Relaxed surfaces of ZnBe2Ir2 (I4/mmm)

Miller indices refer to the conventional cell with roughly a = 2.9 Å, c = 13.9 Å. A slab's termination, or an adsorbate's site, needn't be the most stable one. Unless it was free, the lattice is the bulk crystal's, which may come from another functional.

A (110) slab with C added as an adsorbate (16 Be, 1 C, 16 Ir and 8 Zn atoms), relaxed in r2SCAN with the first 20 atoms held:
41
Lattice="2.024 6.9706 0 -8.0958 0 0 0 0 20.3919" pbc="T T F"
Zn -4.048 0 5.729
Zn 0 0 5.729
Ir -6.071 1.705 5.978
Ir -2.023 1.705 5.978
Be -4.047 2.959 5.97
Be 0.001 2.959 5.97
Be -6.073 4.012 5.97
Be -2.025 4.012 5.97
Ir -4.049 5.265 5.978
Ir -0.001 5.265 5.978
Ir -4.047 1.705 7.932
Ir 0.001 1.705 7.932
Ir -6.072 5.265 7.932
Ir -2.025 5.265 7.932
Zn -6.072 0 7.953
Zn -2.024 0 7.953
Be -6.071 2.879 7.965
Be -2.023 2.879 7.965
Be -4.049 4.092 7.965
Be -0.001 4.092 7.965
Zn -8.092 0.008 9.914
Ir -6.066 1.74 9.914
Be -4.025 2.87 9.948
Be -0.021 2.855 9.923
Be -6.091 4.103 9.919
Be -2.015 4.063 9.92
Ir -0.009 5.258 9.944
Ir -2.027 1.67 10.027
Ir -4.048 5.244 9.974
Zn -2.034 6.956 9.957
Be -2.017 2.924 11.91
Be 0.002 3.96 11.91
Ir -1.947 5.185 11.917
Ir -6.146 5.33 11.897
Ir -4.235 1.634 11.976
Ir 0.207 1.598 11.973
Be -6.057 3.155 12.011
Be -4.017 4.039 11.97
Zn -2.047 0.061 12.112
C -6.064 1.472 12.527
Zn -4.006 6.434 12.598

A (110) slab with C added as an adsorbate (16 Be, 1 C, 16 Ir and 8 Zn atoms), relaxed in r2SCAN with the first 20 atoms held:
41
Lattice="2.024 6.9706 0 -8.0958 0 0 0 0 20.3919" pbc="T T F"
Zn -4.048 0 5.729
Zn 0 0 5.729
Ir -6.071 1.705 5.978
Ir -2.023 1.705 5.978
Be -4.047 2.959 5.97
Be 0.001 2.959 5.97
Be -6.073 4.012 5.97
Be -2.025 4.012 5.97
Ir -4.049 5.265 5.978
Ir -0.001 5.265 5.978
Ir -4.047 1.705 7.932
Ir 0.001 1.705 7.932
Ir -6.072 5.265 7.932
Ir -2.025 5.265 7.932
Zn -6.072 0 7.953
Zn -2.024 0 7.953
Be -6.071 2.879 7.965
Be -2.023 2.879 7.965
Be -4.049 4.092 7.965
Be -0.001 4.092 7.965
Zn -4.048 0 9.865
Ir -6.082 1.679 9.937
Be -0.018 2.921 9.905
Be -6.054 4.049 9.905
Ir 0.01 5.292 9.937
Zn 0 0 10.049
Ir -1.992 1.714 9.968
Be -4.044 2.853 9.957
Be -2.028 4.117 9.957
Ir -4.08 5.256 9.968
Ir -3.909 1.5 11.908
Be -2.094 2.956 11.936
Be -3.978 4.015 11.936
Ir -2.163 5.47 11.908
Ir 0.083 1.984 12.019
Be -5.739 2.668 11.96
Be -0.333 4.302 11.96
Ir -6.155 4.986 12.019
Zn -6.25 0.009 12.128
Zn 0.178 6.962 12.128
C 1.012 3.485 12.752

A (110) slab (16 Be, 16 Ir and 8 Zn atoms), relaxed in r2SCAN with the first 20 atoms held:
40
Lattice="2.024 6.9706 0 -8.0958 0 0 0 0 20.3919" pbc="T T F"
Zn -4.048 0 5.729
Zn 0 0 5.729
Ir -6.071 1.705 5.978
Ir -2.023 1.705 5.978
Be -4.047 2.959 5.97
Be 0.001 2.959 5.97
Be -6.073 4.012 5.97
Be -2.025 4.012 5.97
Ir -4.049 5.265 5.978
Ir -0.001 5.265 5.978
Ir -4.047 1.705 7.932
Ir 0.001 1.705 7.932
Ir -6.072 5.265 7.932
Ir -2.025 5.265 7.932
Zn -6.072 0 7.953
Zn -2.024 0 7.953
Be -6.071 2.879 7.965
Be -2.023 2.879 7.965
Be -4.049 4.092 7.965
Be -0.001 4.092 7.965
Zn -0.004 -0.001 9.94
Be -4.053 2.876 9.928
Be -0.005 2.876 9.928
Be -6.077 4.094 9.927
Be -2.03 4.094 9.928
Zn -2.029 6.97 9.94
Ir -6.077 1.706 9.956
Ir -2.029 1.706 9.957
Ir -4.053 5.264 9.957
Ir -0.005 5.264 9.957
Ir -4.054 1.706 11.91
Ir -0.006 1.706 11.909
Be -6.078 2.953 11.922
Be -2.03 2.953 11.922
Be -4.056 4.016 11.922
Be -0.007 4.017 11.922
Ir -6.079 5.263 11.91
Ir -2.031 5.262 11.91
Zn -6.078 -0.001 12.17
Zn -2.03 0 12.171
